Relaxed structures: R-3c Al2O3(01-12) on Pnma TcP3(100)

2 cells of Al2O3(01-12) on 3 of TcP3(100), with [01-1-1] along [001]; the film is strained by +0.3% and −1.9% in the plane and +0.9% along its normal. The learned potential PET-MAD placed the film on the substrate, for up to three pairs of terminations. DFT then relaxed up to 6 Å on each side of the interface, with the rest of the substrate held and the rest of the film rigid, and the same atoms of each slab alone.

The interface (40 Al, 60 O, 54 P and 18 Tc atoms), relaxed in r2SCAN+rVV10:
172
Lattice="0 5.1293 0 -9.3166 0 0 0 0 53.76" pbc="T T F"
P -7 2.448 7.191
P -3.894 2.448 7.191
P -0.789 2.448 7.191
Tc -8.55 0.881 8.093
Tc -5.444 0.881 8.093
Tc -2.339 0.881 8.093
P -6.997 4.252 8.408
P -3.892 4.252 8.408
P -0.786 4.252 8.408
P -8.542 1.855 10.08
P -5.436 1.855 10.08
P -2.331 1.855 10.08
P -6.99 3.37 10.452
P -3.885 3.37 10.452
P -0.779 3.37 10.452
P -8.54 0.92 12.08
P -5.435 0.92 12.08
P -2.329 0.92 12.08
Tc -6.987 4.364 12.57
Tc -3.882 4.364 12.57
Tc -0.776 4.364 12.57
P -8.54 2.677 13.435
P -5.435 2.677 13.435
P -2.329 2.677 13.435
P -6.987 0.113 14.766
P -3.882 0.113 14.766
P -0.776 0.113 14.766
Tc -8.54 1.799 15.631
Tc -5.435 1.799 15.631
Tc -2.329 1.799 15.631
P -6.987 3.485 16.121
P -3.882 3.485 16.121
P -0.776 3.485 16.121
P -8.54 0.754 17.744
P -5.435 0.754 17.744
P -2.329 0.754 17.744
P -6.987 4.376 18.128
P -3.882 4.376 18.128
P -0.776 4.376 18.128
P -8.54 1.644 19.752
P -5.435 1.644 19.752
P -2.329 1.644 19.752
Tc -6.987 3.33 20.242
Tc -3.882 3.33 20.242
Tc -0.776 3.33 20.242
P -8.54 5.017 21.107
P -5.435 5.017 21.107
P -2.329 5.017 21.107
P -6.987 2.452 22.437
P -3.882 2.452 22.437
P -0.776 2.452 22.437
Tc -8.54 0.766 23.302
Tc -5.435 0.766 23.302
Tc -2.329 0.766 23.302
P -6.987 4.222 23.766
P -3.865 4.209 23.813
P -0.789 4.205 23.813
P -5.419 1.808 25.346
P -8.543 1.804 25.363
P -2.322 1.728 25.523
P -6.999 3.293 25.74
P -3.866 3.295 25.851
P -0.768 3.293 25.854
P -8.444 0.82 27.316
P -5.462 0.817 27.272
P -2.309 0.773 27.576
Tc -6.936 4.245 27.752
Tc -4.134 4.233 27.906
Tc -0.488 4.25 27.87
P -5.577 2.536 28.522
P -8.417 2.58 28.541
P -2.256 2.779 28.636
O -8.653 1.915 30.112
O -4.753 4.459 30.516
O -0.168 4.471 30.457
O -3.917 1.842 30.69
Al -1.001 2.78 30.695
Al -7.955 0.162 30.842
Al -5.431 2.719 30.825
Al -3.275 0.203 30.961
O -6.986 3.821 31.447
O -6.52 1.262 31.455
O -1.744 1.256 31.532
O -2.318 3.855 31.572
Al -5.549 4.934 32.229
Al -0.888 4.927 32.236
Al -7.826 2.421 32.306
Al -3.219 2.38 32.294
O -8.594 0.643 32.571
O -0.136 3.156 32.6
O -3.941 0.55 32.727
O -4.862 3.145 32.666
O -7.139 2.292 33.981
O -2.484 2.296 33.985
O -6.276 4.858 33.954
O -1.575 4.856 33.978
Al -7.872 0.518 34.323
Al -0.865 3.081 34.313
Al -3.201 0.502 34.363
Al -5.523 3.083 34.352
O -9.29 1.621 35.046
O -8.75 4.185 35.045
O -4.639 1.625 35.081
O -4.104 4.184 35.079
Al -5.526 0.164 35.779
Al -0.868 0.164 35.779
Al -7.863 2.729 35.777
Al -3.205 2.729 35.777
O -7.142 0.951 36.132
O -2.483 0.951 36.132
O -6.247 3.516 36.132
O -1.589 3.516 36.132
O -4.812 0.079 37.485
O -0.154 0.079 37.485
O -8.576 2.646 37.484
O -3.918 2.646 37.484
Al -7.854 0.867 37.838
Al -3.196 0.867 37.838
Al -5.535 3.431 37.839
Al -0.876 3.431 37.839
O -6.424 1.974 38.558
O -1.766 1.974 38.558
O -6.965 4.539 38.56
O -2.307 4.539 38.56
Al -5.534 0.518 39.279
Al -0.875 0.518 39.279
Al -7.855 3.082 39.28
Al -3.197 3.082 39.28
O -8.576 1.304 39.633
O -3.918 1.304 39.633
O -4.813 3.869 39.633
O -0.154 3.869 39.633
O -6.247 0.434 40.986
O -1.589 0.434 40.986
O -7.141 2.997 40.987
O -2.483 2.997 40.987
Al -7.864 1.219 41.34
Al -3.206 1.219 41.34
Al -5.525 3.785 41.34
Al -0.866 3.785 41.34
O -9.294 2.328 42.062
O -4.636 2.328 42.062
O -8.753 4.892 42.06
O -4.095 4.892 42.06
Al -5.526 0.87 42.779
Al -0.868 0.87 42.779
Al -7.862 3.435 42.777
Al -3.204 3.435 42.777
O -7.133 1.661 43.158
O -2.475 1.661 43.158
O -6.252 4.223 43.159
O -1.594 4.223 43.159
O -4.806 0.813 44.45
O -0.148 0.813 44.45
O -8.582 3.379 44.448
O -3.923 3.379 44.448
Al -7.837 1.574 44.887
Al -3.179 1.574 44.887
Al -5.551 4.139 44.889
Al -0.893 4.139 44.889
O -6.953 0.126 45.665
O -2.295 0.126 45.665
O -6.436 2.691 45.665
O -1.778 2.691 45.665
Al -5.403 1.197 46.194
Al -0.745 1.197 46.194
Al -7.987 3.761 46.194
Al -3.328 3.761 46.194
O -8.605 2.101 46.604
O -3.947 2.101 46.604
O -4.783 4.666 46.606
O -0.124 4.666 46.606

The strained slab of R-3c Al2O3(01-12) alone (40 Al and 60 O atoms), relaxed in r2SCAN+rVV10:
100
Lattice="0 5.1293 0 -9.3166 0 0 0 0 30.24" pbc="T T F"
O -8.566 1.819 7.078
O -3.908 1.819 7.078
O -4.746 4.384 7.078
O -0.087 4.383 7.078
Al -7.946 0.156 7.486
Al -3.288 0.155 7.486
Al -5.365 2.72 7.485
Al -0.707 2.72 7.485
O -6.395 1.227 8.023
O -1.737 1.228 8.023
O -6.916 3.792 8.023
O -2.258 3.792 8.023
Al -7.801 2.339 8.793
Al -3.142 2.34 8.793
Al -5.511 4.904 8.793
Al -0.853 4.904 8.793
O -8.542 0.533 9.232
O -3.884 0.533 9.232
O -4.77 3.097 9.232
O -0.111 3.098 9.232
O -7.098 2.257 10.519
O -2.44 2.257 10.519
O -6.213 4.822 10.519
O -1.555 4.822 10.519
Al -7.824 0.479 10.906
Al -3.166 0.479 10.906
Al -5.488 3.044 10.906
Al -0.829 3.044 10.906
O -9.253 1.589 11.628
O -4.595 1.589 11.628
O -8.717 4.153 11.628
O -4.059 4.153 11.628
Al -5.487 0.133 12.335
Al -0.829 0.133 12.335
Al -7.824 2.698 12.334
Al -3.166 2.698 12.334
O -7.103 0.919 12.688
O -2.445 0.919 12.688
O -6.209 3.484 12.688
O -1.55 3.484 12.688
O -4.774 0.048 14.042
O -0.115 0.048 14.042
O -8.537 2.614 14.041
O -3.879 2.614 14.041
Al -7.815 0.835 14.395
Al -3.157 0.835 14.395
Al -5.496 3.399 14.395
Al -0.838 3.399 14.395
O -6.385 1.943 15.115
O -1.727 1.943 15.115
O -6.926 4.508 15.116
O -2.268 4.508 15.116
Al -5.495 0.487 15.835
Al -0.837 0.487 15.835
Al -7.816 3.051 15.837
Al -3.158 3.051 15.837
O -8.538 1.273 16.19
O -3.879 1.273 16.19
O -4.774 3.837 16.19
O -0.116 3.837 16.19
O -6.208 0.403 17.542
O -1.55 0.403 17.542
O -7.103 2.966 17.543
O -2.444 2.966 17.543
Al -7.825 1.188 17.897
Al -3.167 1.188 17.897
Al -5.486 3.753 17.896
Al -0.828 3.753 17.896
O -9.256 2.296 18.618
O -4.597 2.296 18.618
O -8.714 4.861 18.616
O -4.056 4.861 18.616
Al -5.488 0.839 19.335
Al -0.829 0.839 19.335
Al -7.824 3.404 19.334
Al -3.165 3.404 19.334
O -7.095 1.63 19.715
O -2.437 1.63 19.715
O -6.213 4.192 19.715
O -1.555 4.192 19.715
O -4.768 0.782 21.006
O -0.109 0.782 21.006
O -8.543 3.348 21.005
O -3.885 3.348 21.005
Al -7.798 1.542 21.443
Al -3.14 1.542 21.443
Al -5.512 4.107 21.445
Al -0.854 4.107 21.445
O -6.915 0.094 22.221
O -2.256 0.094 22.221
O -6.397 2.659 22.221
O -1.739 2.659 22.221
Al -5.365 1.165 22.75
Al -0.706 1.165 22.75
Al -7.948 3.73 22.75
Al -3.29 3.73 22.75
O -8.566 2.07 23.16
O -3.908 2.07 23.16
O -4.744 4.635 23.162
O -0.086 4.635 23.162
